Relaxed surfaces of SrHfO3 (Pnma)

Miller indices refer to the conventional cell with roughly a = 5.8 Å, b = 8.2 Å, c = 5.8 Å. A slab's termination, or an adsorbate's site, needn't be the most stable one. Unless it was free, the lattice is the bulk crystal's, which may come from another functional.

A (010) slab (4 Hf, 12 O and 4 Sr atoms), relaxed in r2SCAN:
20
Lattice="5.7682 0 0 0 5.7978 0 0 0 23.5647" pbc="T T F"
O 2.372 5.794 7.647
Sr 0.071 0.009 7.939
O 4.462 1.422 9.357
O 4.476 4.387 9.356
Hf 2.909 5.795 9.474
O 1.416 1.43 10.035
Hf 5.715 2.899 9.979
O 1.429 4.356 10.044
O 3.359 0.005 11.716
Sr 2.775 2.892 11.752
O 5.294 2.903 11.849
Sr 0.109 5.79 11.813
O 1.455 1.457 13.52
O 1.468 4.328 13.529
Hf 2.937 0 13.586
Hf 5.743 2.897 14.091
O 4.176 1.489 14.209
O 4.19 4.321 14.208
Sr 2.813 2.908 15.626
O 0.512 2.895 15.918

A (010) slab with F added as an adsorbate (1 F, 4 Hf, 12 O and 4 Sr atoms, net moment 1 μB), relaxed in r2SCAN with the first 12 atoms held:
21
Lattice="5.7682 0 0 0 5.7978 0 0 0 23.5647" pbc="T T F"
O 2.372 5.794 6.397
Sr 0.071 0.009 6.689
O 4.462 1.422 8.107
O 4.476 4.387 8.106
Hf 2.909 5.795 8.224
Hf 5.715 2.899 8.729
O 1.416 1.43 8.785
O 1.429 4.356 8.794
O 3.359 0.005 10.466
Sr 2.775 2.892 10.502
O 5.294 2.903 10.599
Sr 0.109 5.79 10.563
O 1.392 1.434 12.228
O 1.566 4.248 12.277
Hf 2.95 0.053 12.453
Hf 5.752 2.914 12.641
O 4.408 4.432 12.803
O 4.144 1.664 12.873
Sr 2.899 3.163 14.405
F 2.618 5.599 14.544
O 0.367 2.955 14.712
